Relaxed surfaces of TiTa2W2Cu2 (I4/mmm)

Miller indices refer to the conventional cell with roughly a = 3.2 Å, c = 21.3 Å. A slab's termination, or an adsorbate's site, needn't be the most stable one. Unless it was free, the lattice is the bulk crystal's, which may come from another functional.

A (001) slab (4 Cu, 4 Ta, 2 Ti and 4 W atoms), relaxed in r2SCAN:
14
Lattice="4.6133 0 0 0 4.6133 0 0 0 23.9598" pbc="T T F"
Cu 0.402 0 7.572
Cu 1.864 2.305 7.572
W 2.591 0.003 8.872
W 4.289 2.303 8.872
Ta 0.083 0.004 10.329
Ta 2.184 2.302 10.329
Ti 4.542 2.358 11.991
Ti 2.338 4.561 11.991
Ta 4.597 0.102 13.653
Ta 2.283 2.203 13.653
W 4.596 2.61 15.11
W 2.284 4.309 15.11
Cu 4.594 0.422 16.411
Cu 2.286 1.884 16.411

A (001) slab with H added as an adsorbate (8 Cu, 1 H, 8 Ta, 4 Ti and 8 W atoms), relaxed in r2SCAN with the first 16 atoms held:
29
Lattice="4.6133 4.6133 0 -4.6133 4.6133 0 0 0 23.9598" pbc="T T F"
Cu 1.864 2.305 6.322
Cu -4.211 4.614 6.322
Cu 0.402 4.614 6.322
Cu 1.864 6.919 6.322
W -0.324 2.303 7.622
W -2.023 4.616 7.622
W 2.591 4.616 7.622
W -0.324 6.916 7.622
Ta 2.184 2.302 9.079
Ta -4.53 4.617 9.079
Ta 0.083 4.617 9.079
Ta 2.184 6.915 9.079
Ti -0.071 2.358 10.741
Ti -2.275 4.561 10.741
Ti 2.338 4.561 10.741
Ti -0.071 6.971 10.741
Ta -0.039 0.091 12.395
Ta -0.028 4.72 12.39
Ta -2.319 6.813 12.39
Ta 2.306 6.828 12.395
W -0.001 2.596 13.828
W 2.267 4.323 13.828
W -2.391 4.329 13.901
W 0.044 7.203 13.901
Cu -0.095 0.429 15.164
Cu -0.082 4.991 15.161
Cu -2.265 6.541 15.161
Cu 2.362 6.49 15.164
H 1.133 8.073 15.302

A (001) slab with H added as an adsorbate (8 Cu, 1 H, 8 Ta, 4 Ti and 8 W atoms), relaxed in r2SCAN with the first 16 atoms held:
29
Lattice="4.6133 4.6133 0 -4.6133 4.6133 0 0 0 23.9598" pbc="T T F"
Cu 1.864 2.305 6.322
Cu -4.211 4.614 6.322
Cu 0.402 4.614 6.322
Cu 1.864 6.919 6.322
W -0.324 2.303 7.622
W -2.023 4.616 7.622
W 2.591 4.616 7.622
W -0.324 6.916 7.622
Ta 2.184 2.302 9.079
Ta -4.53 4.617 9.079
Ta 0.083 4.617 9.079
Ta 2.184 6.915 9.079
Ti -0.071 2.358 10.741
Ti -2.275 4.561 10.741
Ti 2.338 4.561 10.741
Ti -0.071 6.971 10.741
Ta -0.003 0.118 12.384
Ta -0.025 4.72 12.412
Ta -2.323 6.839 12.43
Ta 2.282 6.808 12.39
W -0.05 2.619 13.844
W 2.307 4.373 13.832
W 0.073 7.278 13.859
W -2.32 4.335 14.009
Cu -0.044 0.443 15.172
Cu 0.027 5.045 15.165
Cu 2.28 6.506 15.2
Cu -2.358 6.613 15.165
H -1.666 5.085 15.691
